Relaxed structures: amorphous Si83La10Al7 oxynitride with 62% N

A learned potential made each cell by melting and quenching, and DFT then relaxed it at 0 K.

A cell of the glass, with its volume free (Al3La4N37O23Si34), relaxed in r2SCAN+rVV10:
101
Lattice="10.7152 0 0 0 10.7152 0 0 0 10.7152" pbc="T T T"
O 10.179 1.021 0.018
O 9.68 9.085 0.067
Si 9.502 6.052 0.319
Si 1.647 6.155 0.307
Si 2.223 1.391 0.467
O 7.939 0.028 0.645
N 1.58 10.334 0.645
La 4.362 3.735 0.699
Si 8.099 9.132 0.731
N 4.302 9.544 0.727
N 8.155 7.069 0.81
O 5.46 6.693 0.903
N 3.777 1.518 1.03
N 8.043 2.458 0.988
Si 2.698 8.923 0.982
O 1.298 2.699 1.094
N 0.247 6.568 1.104
O 2.889 5.638 1.151
N 9.276 4.831 1.553
Si 4.508 0.237 1.786
Si 7.613 1.056 1.849
N 6.329 4.408 1.841
Si 7.933 3.848 2.029
O 6.037 0.68 2.127
Si 5.636 5.874 2.383
Si 10.487 5.622 2.54
N 2.648 8.072 2.501
N 7.884 8.929 2.454
Si 8.097 7.243 2.584
Al 2.732 6.081 2.875
N 1.185 5 3.204
N 3.54 10.591 3.187
N 8.527 0.779 3.342
O 6.804 6.596 3.286
N 4.352 5.493 3.367
N 9.468 6.703 3.447
O 2.793 2.71 3.495
N 0.028 2.282 3.576
N 8.023 3.446 3.684
Si 3.475 8.945 3.746
Si 1.295 3.393 3.844
La 0.662 0.037 3.883
Si 8.115 9.924 3.86
Si 3.454 1.352 4.239
Si 9.156 2.312 4.177
O 4.954 8.431 4.205
O 9.472 9.155 4.437
N 5.036 1.698 4.648
La 5.816 3.913 4.672
Si 9.755 7.559 4.878
N 6.949 10.026 5.088
O 2.254 0.868 5.186
O 0.609 7.333 5.191
O 2.671 8.77 5.158
O 1.241 3.614 5.455
Si 5.698 8.937 5.571
Si 5.948 0.74 5.699
N 9.363 2.359 5.975
Si 1.408 8.413 6.111
O 8.888 7.311 6.205
N 0.422 9.746 6.349
N 4.935 10.211 6.413
Si 0.209 2.998 6.518
O 5.869 7.643 6.58
N 6.656 1.863 6.776
O 5.722 4.857 6.984
Si 8.199 2.396 7.276
N 3.463 3.097 7.338
N 0.854 1.741 7.442
O 0.03 4.347 7.448
Si 1.027 0.049 7.527
O 1.708 7.774 7.572
N 8.181 4.123 7.861
Si 4.356 4.315 7.934
Si 4.242 10.249 7.931
N 2.698 0.183 8
Si 2.484 1.965 8.031
Si 5.294 7.077 8.008
La 9.361 8.206 8.141
N 3.945 6.002 8.287
Si 6.712 4.725 8.366
Si 9.66 4.576 8.621
Al 6.227 1.776 8.679
Al 2.909 7.429 8.732
N 4.454 8.566 8.719
N 8.121 1.657 8.877
O 0.251 10.053 8.878
N 6.604 6.387 8.989
N 5.274 0.271 9.113
N 5.592 3.626 9.136
N 9.584 6.105 9.35
N 2.165 2.273 9.689
N 10.059 3.406 9.846
O 1.508 4.921 9.959
Si 5.294 9.551 10.028
Si 9.003 2.097 10.274
Si 0.978 3.359 10.3
N 6.792 8.758 10.305
O 2.261 7.68 10.43
Si 0.066 10.284 10.488
Si 6.673 7.064 10.585

A cell of the glass, with its volume free (Al3La4N37O23Si34), relaxed in r2SCAN+rVV10:
101
Lattice="10.84 0 0 0 10.84 0 0 0 10.84" pbc="T T T"
O 10.249 10.012 0.043
O 0.738 1.334 0.243
Si 1.584 6.767 0.23
N 9.151 7.597 0.244
N 3.565 9.733 0.274
Si 3.896 0.521 0.512
N 0.372 5.735 0.734
Si 9.567 5.983 0.75
N 6.377 7.374 0.682
Si 7.671 8.476 0.666
La 1.432 3.742 0.863
N 5.524 0.978 1.011
N 6.431 3.682 1.001
Si 0.177 0.022 1.138
O 2.467 7.496 1.425
O 2.984 1.344 1.646
Si 2.743 9.089 1.564
O 1.349 9.977 1.831
Si 6.009 2.359 1.972
La 5.41 5.546 1.965
O 3.171 4.998 2.068
O 9.866 0.411 2.244
O 8.028 9.211 2.238
O 9.331 5.905 2.436
O 4.698 2.786 2.881
O 3.731 9.303 2.861
Si 3.274 2.013 3.111
N 7.251 2.099 3.101
Si 9.096 10.116 3.162
N 10.107 3.545 3.421
N 2.115 3.159 3.527
Si 2.647 4.828 3.604
Si 10.41 5.204 3.614
O 1.179 5.613 3.653
Al 8.228 3.609 3.762
N 6.873 4.932 3.959
N 10.12 9.169 4.056
La 8.147 7.257 4.166
Si 3.439 9.985 4.279
N 3.336 0.858 4.355
Si 7.065 1.427 4.599
Al 0.605 2.794 4.565
O 1.984 9.484 4.704
N 8.146 10.819 4.693
N 3.942 5.204 4.751
N 0.159 0.956 4.999
Si 0.458 9.951 4.985
N 9.649 5.697 5.056
Si 5.891 5.365 5.279
O 4.668 9.543 5.286
O 8.351 2.391 5.361
N 5.663 1.295 5.508
Si 9.444 1.139 5.593
Si 3.908 1.581 5.825
N 6.408 6.874 5.835
N 0.675 3.896 6.161
Si 3.821 4.486 6.316
Si 8.186 9.959 6.321
Si 5.372 10.611 6.311
N 3.1 2.917 6.38
Si 10.387 5.148 6.482
N 8.554 8.28 6.474
N 0.361 9.359 6.628
N 5.502 4.41 6.676
N 9.225 0.326 7.071
N 6.74 10.146 7.114
N 4.012 0.43 7.192
O -0.001 6.603 7.205
Si 7.16 7.362 7.247
Si 10.17 8.059 7.17
Si 1.8 3.619 7.446
N 2.838 5.077 7.629
O 9.618 4.445 7.756
Si 10.491 10.334 7.862
O 7.95 6.265 8.194
Si 5.754 4.093 8.368
N 6.304 8.129 8.534
O 4.802 2.796 8.626
N 9.836 8.945 8.631
O 0.831 0.285 8.656
Si 4.452 1.251 8.674
Si 8.506 4.875 8.826
N 7.289 3.69 8.921
La 2.731 9.301 8.882
Si 6.611 9.733 8.859
N 1.355 3.012 8.956
Si 3.513 5.755 9.043
O 3.822 7.378 9.227
N 5.736 0.328 9.281
N 5.126 5.322 9.369
Si 1.496 1.501 9.564
N 3.171 1.076 9.815
Al 5.623 7.065 9.848
N 1.065 7.992 10.054
Si 10.314 8.531 10.204
O 2.525 5.561 10.341
N 7.415 9.848 10.438
Si 7.565 3.444 10.63
N 8.798 4.748 10.581
Si 6.738 0.58 10.689
O 7.862 1.783 10.7

A cell of the glass, with its volume free (Al3La4N37O23Si34), relaxed in r2SCAN+rVV10:
101
Lattice="10.5448 0 0 0 10.5448 0 0 0 10.5448" pbc="T T T"
N 3.626 3.308 0.207
N 6.667 7.557 0.226
N 4.742 9.435 0.217
Si 2.482 7.266 0.519
O 2.776 0.897 0.69
N 7.221 10.367 0.673
N 2.347 8.897 1.105
Si 6.215 8.971 1.064
Si 9.239 4.397 1.238
Al 7.359 1.746 1.322
N 5.802 4.947 1.278
Si 3.562 10.058 1.265
O 0.219 4.075 1.415
Si 4.769 3.588 1.504
O 10.153 8.496 1.531
O 9.095 1.349 1.558
N 8.535 5.931 1.556
N 1.908 6.188 1.593
N 5.66 2.223 1.963
La 1.47 2.536 2.046
Si 0.994 9.129 2.103
Si 7.184 5.121 2.299
N 8.097 3.598 2.393
N 0.764 0.163 2.685
O 3.725 3.924 2.752
N 6.065 8.455 2.788
N 4.153 10.454 2.816
Si 9.666 0.635 2.897
Si 5.091 1.281 3.204
Si 2.258 6.649 3.165
O 3.918 6.7 3.184
O 1.486 8.172 3.387
Si 5.398 7.114 3.64
La 9.059 7.558 3.6
N 6.606 5.839 3.799
N 8.839 10.045 3.803
O 9.806 2.001 3.885
Si 8.945 3.408 3.97
O 6.401 0.53 4.053
Al 5.246 9.551 4.142
O 1.919 3.293 4.33
Si 3.558 3.517 4.324
N 10.006 4.626 4.295
N 4.322 2.061 4.474
N 1.741 5.957 4.675
Si 7.778 0.009 4.961
N 7.647 3.567 5.131
Si 0.911 4.463 5.06
O 5.019 7.898 5.112
La 1.472 10.306 5.138
Si 7.211 5.25 5.336
O 4.082 4.493 5.456
N 10.353 8.078 5.459
N 4.392 10.239 5.716
O 8.329 6.441 5.755
Si 1.274 7.246 5.764
O 7.075 9.282 5.759
Si 4.417 1.351 6.046
N 2.44 8.399 5.98
N 8.28 1.006 6.272
Si 4.002 8.723 6.327
Si 7.394 2.491 6.467
O 2.882 1.702 6.596
N 6.169 5.368 6.68
N 5.774 2.071 6.801
N 1.212 3.859 6.771
Si 9.575 7.31 6.827
Si 4.523 4.903 6.967
N 0.412 0.908 7.051
N 0.577 6.506 7.192
Si 1.487 2.183 7.374
N 3.255 6.033 7.421
Si 7.294 9.068 7.412
Si 9.449 0.288 7.454
N 9.014 9.014 7.592
Si 1.599 5.261 7.699
O 8.006 3.349 7.759
O 6.627 7.645 7.792
Si 7.136 6.117 7.901
O 8.765 6.404 8.106
N 4.211 8.632 8.067
N 4.395 3.882 8.337
N 6.516 10.125 8.527
Al 5.381 2.312 8.567
Si 3.463 7.215 8.644
O 8.944 0.674 8.989
N 4.255 0.942 9.014
O 1.833 2.185 9.01
Si 4.878 9.891 9.091
Si 7.677 3.675 9.322
O 1.868 4.833 9.267
N 6.809 5.221 9.331
O 2.074 7.525 9.481
Si 3.466 4.59 9.586
Si 7.453 0.493 9.653
Si 3.129 1.785 9.905
N 6.881 2.217 9.875
N 4.141 6.255 10.044
O 8.974 3.91 10.236
La 8.962 7.616 10.305
Si 5.877 6.096 10.517

A cell of the glass, with its volume free (Al3La4N37O23Si34), relaxed in r2SCAN+rVV10:
101
Lattice="10.6705 0 0 0 10.6705 0 0 0 10.6705" pbc="T T T"
O 2.078 6.647 0.047
O 1.206 4.327 0.457
O 0.915 0.772 0.874
N 7.47 9.527 0.951
O 8.334 3.285 1.133
N 4.65 5.034 1.054
Si 1.201 5.813 1.199
Si 6.122 8.588 1.178
N 10.284 6.547 1.253
Si 8.851 10.257 1.338
Si 4.942 0.638 1.447
O 2.206 9.269 1.598
O 10.192 9.367 1.606
N 4.838 9.597 1.762
Si 0.897 10.168 1.907
O 6.044 1.683 2.028
N 3.463 1.086 2.235
La 3.263 3.37 2.174
Si 4.9 6.184 2.266
N 6.295 7.225 2.312
Al 7.614 2.332 2.351
N 3.598 7.329 2.648
N 8.757 0.719 2.728
N 0.308 2.874 2.68
N 1.763 5.313 2.74
Si 3.494 8.996 2.68
Si 9.96 6.821 2.983
N 0.899 0.294 3.388
Si 10.348 1.515 3.361
Si 2.592 0.66 3.647
O 7.788 3.319 3.742
Si 0.445 4.162 3.673
N 4.406 5.285 3.741
Si 2.861 6.23 3.72
N 8.689 7.65 3.773
Si 7.024 7.695 3.811
O 0.344 7.947 3.759
N 10.1 5.455 3.971
O 6.887 9.38 3.957
N 3.113 9.76 4.2
Si 7.993 10.575 4.256
O 2.648 1.973 4.627
O 9.727 1.776 4.869
Si 9.847 8.304 4.921
N 7.148 1.119 5.164
Si 7.334 2.895 5.207
Si 5.282 5.305 5.228
N 2.202 6.611 5.202
N 6.416 6.783 5.22
N 9.358 9.931 5.23
N 0.993 3.958 5.329
O 5.981 3.847 5.446
Al 0.549 5.812 5.447
O 4.702 0.276 5.715
Si 1.787 2.573 5.939
Si 3.655 9.717 5.887
Si 9.926 0.7 6.077
N 4.294 8.155 6.226
Si 6.164 0.299 6.348
N 10.233 7.201 6.355
N 0.847 1.139 6.52
Si 3.248 6.826 6.504
Si 5.96 7.966 6.501
N 4.279 5.436 6.608
N 8.152 3.314 6.667
N 6.704 9.434 6.801
O 2.817 2.887 7.132
La 8.127 5.52 7.436
N 2.94 10.071 7.409
O 8.987 0.862 7.462
O 0.322 9.39 7.611
Si 1.426 10.658 7.615
Si 0.483 7.769 7.713
N 6.296 1.267 7.755
Si 7.856 2.077 7.751
Al 3.921 4.03 7.792
O 6.355 7.125 7.86
N 2.156 7.177 7.871
O 1.303 4.795 8.672
La 7.563 9.822 9.126
O 1.22 0.439 9.181
O 3.73 5.422 9.153
Si 2.242 6.082 9.18
O 0.019 7.2 9.195
Si 5.786 1.915 9.317
N 4.755 3.25 9.283
N 7.548 2.465 9.394
Si 6.583 6.951 9.549
N 6.54 5.299 9.624
N 8.212 7.45 9.674
N 10.272 2.589 9.776
Si 0.326 4.094 9.764
N 9.455 4.909 9.778
La 3.606 9.523 9.798
Si 5.053 4.739 10.11
Si 0.099 1.047 10.196
N 5.171 0.662 10.342
Si 8.687 3.359 10.276
Si 9.523 6.62 10.277
N 5.56 8.102 10.271
O 9.328 0.276 10.51

A cell of the glass, with its volume free (Al2La4N36O21Si33), relaxed in r2SCAN+rVV10:
96
Lattice="10.4262 0 0 0 10.4262 0 0 0 10.4262" pbc="T T T"
Al 9.916 2.447 0.185
Si 3.846 5.571 0.33
Si 7.417 9.232 0.294
Si 2.866 0.104 0.431
N 9.084 8.933 0.375
N 4.169 9.321 0.387
N 6.424 7.761 0.46
N 6.821 2.014 1.004
N 5.394 5.327 1.043
O 9.777 0.968 1.101
Si 9.19 5.401 1.056
O 0.095 6.4 1.148
N 1.527 9.657 1.123
O 2.802 6.489 1.208
N 9.622 3.802 1.441
Si 10.164 9.859 1.353
O 3.076 1.3 1.587
Si 6.464 6.463 1.646
Si 5.303 8.713 1.637
La 4.793 3.129 1.813
N 6.666 9.808 1.796
Si 1.444 6.336 2.085
Si 6.97 0.938 2.258
N 7.953 5.799 2.301
Si 2.285 9.144 2.599
O 3.88 8.556 2.671
Si 0.165 3.63 2.82
N 1.496 4.776 2.769
N 5.783 7.376 2.981
N 1.524 7.731 3.12
Si 2.325 1.601 3.172
N 0.638 2.011 3.192
N 10.022 9.665 3.154
O 5.898 1.341 3.507
O 8.242 1.33 3.526
O 6.954 3.598 3.683
Si 8.129 4.739 3.668
N 2.39 -0.001 3.778
N 3.247 2.885 3.751
Si 9.936 0.838 3.934
Si 2.624 4.429 4.045
Si 4.322 7.375 4.093
Si 0.208 8.282 4.122
N 9.639 4.193 4.164
N 3.86 5.635 4.278
Si 6.998 2.139 4.432
O 10.122 6.74 4.366
Al 6.946 7.137 4.367
O 8.066 8.308 4.864
O 7.679 5.629 5.01
Si 0.116 5.356 5.172
N 3.725 8.616 5.245
O 1.583 4.625 5.324
Si 2.42 9.729 5.36
N 9.92 0.976 5.616
N 5.501 7.018 5.588
N 0.838 8.967 5.584
Si 4.534 5.549 5.939
O 6.961 2.217 6.017
Si 4.984 8.501 6.398
Si 7.7 8.487 6.443
N 6.39 9.561 6.446
Si 10.263 10.057 6.579
N 9.989 5.51 6.724
Si 8.329 5.651 6.666
N 2.596 0.214 6.781
N 5.18 4.269 6.76
O 3.334 6.289 6.809
O 8.956 9.196 7.089
Si 5.869 2.815 7.208
La 9.952 2.919 7.434
O 7.841 4.298 7.397
N 7.68 7.036 7.394
N 5.02 1.31 7.505
Si 3.352 1.388 7.815
O 2.791 2.916 7.871
Si 5.859 10.253 7.966
N 4.789 8.891 8.083
Si 1.919 9.856 8.218
N 0.311 10.124 8.207
Si 2.755 6.528 8.274
O 1.747 5.346 8.69
N 2.282 8.182 8.675
O 6.342 2.87 8.854
La 9.925 7.712 8.877
La 6.432 5.469 8.98
N 2.808 0.525 9.239
Si 2.155 3.751 9.22
N 6.854 0.018 9.386
O 8.663 2.155 9.376
N 0.709 2.999 9.442
N 4.105 6.595 9.384
Si 3.94 8.333 9.426
Si 7.157 1.727 9.795
O 8.55 5.741 10.048
N 3.374 4.009 10.372

A cell of the glass, with its volume free (Al3La4N37O23Si34), relaxed in r2SCAN+rVV10:
101
Lattice="10.7608 0 0 0 10.7608 0 0 0 10.7608" pbc="T T T"
N 1.961 2.908 0.177
Si 0.266 9.904 0.469
N 0.293 0.8 0.618
Si 0.586 3.806 0.593
O 6.407 0.843 0.894
O 6.695 3.433 0.864
O 3.793 9.867 1.008
Al 3.485 2.439 1.057
N 0.53 5.378 1.101
N 9.132 7.134 1.075
O 6.553 7.436 1.565
N 7.909 9.643 1.722
Si 9.889 5.825 1.857
Si 10.339 1.516 2.021
N 8.593 1.705 2.023
O 0.117 3.042 2.033
O 0.073 9.275 1.96
Si 7.451 0.39 2.144
Si 7.802 3.23 2.06
Si 7.989 8.028 2.078
N 8.717 4.595 2.417
N 3.666 1.147 2.51
O 3.839 3.579 2.526
La 5.419 5.668 2.586
O 3.49 6.366 2.647
Si 3.551 10.229 2.663
O 6.743 3.185 3.352
La 1.882 5.109 3.391
Si 0.517 9.87 3.443
N 0.117 0.772 3.46
N 2.177 9.567 3.522
Si 3.481 2.368 3.647
N 10.287 6.056 3.626
O 8.35 7.654 3.624
N 6.627 0.495 3.719
N 4.538 9.497 3.93
Si 9.407 4.597 4.031
Si 6.488 2.016 4.44
N 2.105 2.692 4.452
Si 9.701 7.416 4.528
Si 0.637 1.909 4.709
N 10.547 8.934 4.703
N 10.103 3.141 4.781
Si 5.906 10.078 4.754
O 4.899 2.529 4.947
Si 3.101 9.065 4.907
N 5.787 6.233 4.994
N 8.276 4.681 5.315
O 3.055 7.451 5.345
O 6.74 8.772 5.262
O 7.586 2.042 5.619
N 1.242 5.477 5.827
Si 8.799 3.104 5.893
Si 6.849 5.339 5.918
O 3.764 4.714 6.03
Si 5.916 7.587 6.027
O 0.566 1.048 6.081
O 5.552 0.001 6.239
Si 2.713 6.069 6.241
N 9.626 7.258 6.288
N 3.017 10.115 6.282
Si 10.342 8.922 6.431
Si 4.642 3.441 6.471
N 6.188 4.048 6.957
N 7.101 6.682 7.089
Al 1.589 0.192 7.216
Si 4.436 9.947 7.214
N 4.968 8.296 7.267
N 8.918 9.405 7.345
Si 8.439 7.779 7.446
N 0.812 9.251 7.541
O 4.164 2.351 7.55
N 8.929 3.272 7.569
La 0.177 5.162 7.7
O 2.834 6.356 7.848
Si 7.309 3.579 8.194
Al 4.175 7.183 8.545
N 9.963 0.886 8.841
N 1.997 1.3 8.762
Si 6.926 6.293 8.819
Si 3.708 1.529 8.939
Si 8.987 10.295 8.854
N 4.153 10.539 8.902
Si 9.203 2.329 9.051
O 7.65 4.902 9.096
Si 0.612 8.586 9.065
N 0.001 7.009 9.236
N 8.041 7.51 9.194
N 7.384 2.322 9.328
O 5.431 6.233 9.302
O 7.464 10.36 9.32
O 3.929 8.147 9.943
Si 0.881 1.793 9.982
N 10.432 3.169 9.953
N 9.893 9.248 10.046
Si 9.452 7.533 10.207
Si 3.26 9.574 10.209
N 4.58 2.198 10.289
N 1.596 9.363 10.256
Si 6.254 2.152 10.631
La 6.206 9.21 10.648
